Relaxed surfaces of Cr7C5 (C2/m)

Miller indices refer to the conventional cell with roughly a = 9.4 Å, b = 3.0 Å, c = 8.5 Å, beta = 95.0°. A slab's termination, or an adsorbate's site, needn't be the most stable one. Unless it was free, the lattice is the bulk crystal's, which may come from another functional.

A (311) slab (25 C and 35 Cr atoms, net moment 1.4 μB), relaxed in RPBE:
60
Lattice="6.4201 0 0 1.4658 8.8919 0 0 0 22.7174" pbc="T T F"
C 3.97 1.227 7.146
C 1.267 2.467 7.139
C 2.781 5 7.138
C 6.56 6.274 7.104
C 3.936 7.619 7.158
Cr 2.141 0.674 7.425
Cr 3.206 3.083 7.406
Cr 0.937 4.441 7.421
Cr 4.598 5.798 7.425
Cr 2.077 6.818 7.39
Cr 5.866 8.147 7.37
Cr 5.79 1.841 7.453
Cr 1.271 2.473 9.209
Cr 3.938 7.581 9.226
C 1.989 0.616 9.338
Cr 3.874 1.208 9.329
C 5.799 1.86 9.313
C 0.771 4.383 9.315
Cr 2.693 5.085 9.339
C 4.623 5.696 9.303
Cr 6.545 6.252 9.292
C 2.055 6.981 9.273
Cr 5.312 3.803 9.43
Cr 0.123 0.014 9.451
Cr 1.966 6.923 11.24
C 3.844 1.236 11.318
Cr 5.696 1.847 11.254
Cr 4.609 5.633 11.34
C 6.527 6.363 11.325
Cr 1.943 0.615 11.359
C 5.245 3.759 11.393
Cr 0.743 4.489 11.377
C 2.676 5.061 11.359
C 1.508 8.886 11.4
Cr 3.386 3.199 11.477
Cr 6.076 8.275 11.464
Cr 3.764 1.216 13.267
Cr 6.46 6.319 13.287
Cr 0.013 0.022 13.389
C 1.898 0.614 13.38
C 3.297 3.141 13.444
Cr 5.227 3.87 13.426
C 7.149 4.426 13.415
Cr 2.659 5.037 13.379
C 4.581 5.739 13.403
C 5.973 8.262 13.404
Cr 1.414 2.54 13.491
Cr 4.081 7.649 13.509
Cr 1.745 0.556 15.292
Cr 5.906 1.975 15.347
Cr 3.275 3.304 15.328
Cr 0.754 4.324 15.292
Cr 4.415 5.68 15.296
Cr 2.146 7.039 15.312
Cr 5.983 8.281 15.264
C 6.336 0.003 15.571
C 1.416 2.503 15.559
C 5.212 3.848 15.613
C 2.571 5.122 15.58
C 4.085 7.655 15.578

A (311) slab with N added as an adsorbate (25 C, 35 Cr and 1 N atoms, net moment 1.3 μB), relaxed in RPBE with the first 34 atoms held:
61
Lattice="6.4201 0 0 1.4658 8.8919 0 0 0 22.7174" pbc="T T F"
C 3.97 1.227 5.896
C 1.267 2.467 5.889
C 2.781 5 5.888
C 6.56 6.274 5.854
C 3.936 7.619 5.908
Cr 2.077 6.818 6.14
Cr 5.866 8.147 6.12
Cr 2.141 0.674 6.175
Cr 5.79 1.841 6.203
Cr 3.206 3.083 6.156
Cr 0.937 4.441 6.171
Cr 4.598 5.798 6.175
Cr 1.271 2.473 7.959
Cr 6.545 6.252 8.042
C 2.055 6.981 8.023
Cr 3.938 7.581 7.976
C 1.989 0.616 8.088
Cr 3.874 1.208 8.079
C 5.799 1.86 8.063
C 0.771 4.383 8.065
Cr 2.693 5.085 8.089
C 4.623 5.696 8.053
Cr 0.123 0.014 8.201
Cr 5.312 3.803 8.18
Cr 5.696 1.847 10.004
Cr 1.966 6.923 9.99
Cr 1.943 0.615 10.109
C 3.844 1.236 10.068
C 5.245 3.759 10.143
Cr 0.743 4.489 10.127
C 2.676 5.061 10.109
Cr 4.609 5.633 10.09
C 6.527 6.363 10.075
C 1.508 8.886 10.15
Cr 3.381 3.195 10.213
Cr 6.082 8.285 10.242
Cr 6.457 6.313 12.008
C 1.878 0.596 12.129
Cr 3.721 1.208 12.082
Cr 2.65 5.033 12.119
Cr 1.375 2.533 12.182
C 3.28 3.153 12.173
Cr 5.222 3.897 12.172
C 0.729 4.428 12.164
C 4.57 5.735 12.159
C 5.969 8.245 12.197
Cr 1.514 8.827 12.16
Cr 4.072 7.62 12.263
Cr 0.785 4.288 14.044
Cr 1.817 0.599 14.055
Cr 3.353 3.126 14.057
Cr 4.381 5.629 14.061
Cr 2.177 7.047 14.107
Cr 5.923 8.496 14.056
Cr 5.812 1.931 14.2
C 1.349 2.512 14.231
N 3.903 1.321 14.286
C 2.571 5.104 14.341
C 4.078 7.588 14.324
C 7.849 8.843 14.35
C 5.257 3.905 14.357

A (311) slab with O added as an adsorbate (25 C, 35 Cr and 1 O atoms, net moment 1.1 μB), relaxed in RPBE with the first 34 atoms held:
61
Lattice="6.4201 0 0 1.4658 8.8919 0 0 0 22.7174" pbc="T T F"
C 3.97 1.227 5.896
C 1.267 2.467 5.889
C 2.781 5 5.888
C 6.56 6.274 5.854
C 3.936 7.619 5.908
Cr 2.077 6.818 6.14
Cr 5.866 8.147 6.12
Cr 2.141 0.674 6.175
Cr 5.79 1.841 6.203
Cr 3.206 3.083 6.156
Cr 0.937 4.441 6.171
Cr 4.598 5.798 6.175
Cr 1.271 2.473 7.959
Cr 6.545 6.252 8.042
C 2.055 6.981 8.023
Cr 3.938 7.581 7.976
C 1.989 0.616 8.088
Cr 3.874 1.208 8.079
C 5.799 1.86 8.063
C 0.771 4.383 8.065
Cr 2.693 5.085 8.089
C 4.623 5.696 8.053
Cr 0.123 0.014 8.201
Cr 5.312 3.803 8.18
Cr 5.696 1.847 10.004
Cr 1.966 6.923 9.99
Cr 1.943 0.615 10.109
C 3.844 1.236 10.068
C 5.245 3.759 10.143
Cr 0.743 4.489 10.127
C 2.676 5.061 10.109
Cr 4.609 5.633 10.09
C 6.527 6.363 10.075
C 1.508 8.886 10.15
Cr 3.383 3.205 10.227
Cr 6.08 8.275 10.233
Cr 3.742 1.216 11.974
Cr 6.466 6.335 12.033
C 1.885 0.61 12.137
Cr 2.674 5.003 12.137
Cr 1.467 8.889 12.144
Cr 1.422 2.539 12.229
C 3.312 3.128 12.204
Cr 5.248 3.879 12.192
C 0.746 4.428 12.17
C 4.58 5.745 12.168
C 5.969 8.276 12.196
Cr 4.099 7.654 12.297
Cr 1.704 0.566 14.054
Cr 3.353 3.181 14.133
Cr 0.798 4.28 14.055
Cr 4.382 5.668 14.065
Cr 2.136 7.011 14.106
Cr 5.88 8.574 14.103
Cr 5.808 1.987 14.232
C 1.384 2.493 14.303
C 4.047 7.635 14.346
C 7.841 8.861 14.294
C 5.289 3.967 14.378
C 2.59 5.074 14.352
O 4.086 1.452 14.883
